Relaxed crystal structures

Be4SiN4 (P3m1), relaxed in r2SCAN:
{"group": "P3m1", "cell": {"a": 2.859, "c": 9.539}, "sites": [["N", "1a", 0, 0, 0], ["Be", "1b", "1/3", "2/3", 0.0675], ["N", "1b", "1/3", "2/3", 0.2566], ["Si", "1a", 0, 0, 0.3281], ["N", "1a", 0, 0, 0.5012], ["Be", "1c", "2/3", "1/3", 0.5595], ["N", "1c", "2/3", "1/3", 0.7392], ["Be", "1a", 0, 0, 0.7265], ["Be", "1c", "2/3", "1/3", 0.9097]]}

Be4SiN4 (P-4m2), relaxed in r2SCAN:
{"group": "P-4m2", "cell": {"a": 2.873, "c": 8.15}, "sites": [["Be", "1a", 0, 0, 0], ["Be", "1b", 0.5, 0.5, 0], ["Be", "2e", 0, 0, 0.2556], ["Si", "1c", 0.5, 0.5, 0.5], ["N", "2g", 0, 0.5, 0.8847], ["N", "2g", 0, 0.5, 0.3778]]}

Si3B3N7 (R3), relaxed in r2SCAN:
{"group": "R3", "cell": {"a": 7.355, "c": 6.782}, "sites": [["Si", "9b", 0.2719, 0.8529, 0], ["B", "9b", 0.8682, 0.577, 0.0031], ["N", "3a", 0, 0, 0.2714], ["N", "9b", 0.143, 0.4378, 0.2631], ["N", "9b", 0.893, 0.5953, 0.2265]]}

Be4SiN4 (I213), relaxed in r2SCAN:
{"group": "I2_13", "cell": {"a": 8.13}, "sites": [["Si", "8a", 0.8792, 0.8792, 0.8792], ["Be", "8a", 0.1204, 0.1204, 0.1204], ["Be", "24c", 0.3799, 0.1207, 0.1402], ["N", "8a", 0.0009, 0.0009, 0.0009], ["N", "12b", 0.2324, 0, 0.25], ["N", "12b", 0.74, 0, 0.25]]}

Be4SiN4 (Cm), relaxed in r2SCAN:
{"group": "Cm", "cell": {"a": 4.949, "b": 8.564, "c": 9.53, "beta": 89.91}, "sites": [["N", "2a", 0, 0, 0], ["N", "4b", 0.0028, 0.3343, -0.0043], ["Be", "2a", 0.3327, 0, 0.078], ["Be", "4b", 0.3359, 0.3348, 0.078], ["N", "2a", 0.3383, 0, 0.2559], ["N", "4b", 0.3318, 0.3312, 0.2562], ["Be", "2a", 0.0036, 0, 0.323], ["Si", "4b", -0.0001, 0.3327, 0.3166], ["N", "2a", 0.001, 0, 0.5062], ["N", "4b", 0.0027, 0.3347, 0.4985], ["Si", "2a", 0.6715, 0, 0.5578], ["Be", "4b", 0.6668, 0.3345, 0.5606], ["N", "2a", 0.6673, 0, 0.7409], ["N", "4b", 0.67, 0.3326, 0.7458], ["Be", "2a", 0.0151, 0, 0.7328], ["Be", "4b", -0.0024, 0.3284, 0.7559], ["Be", "2a", 0.6736, 0, 0.9204], ["Be", "4b", 0.6656, 0.3364, 0.9195]]}
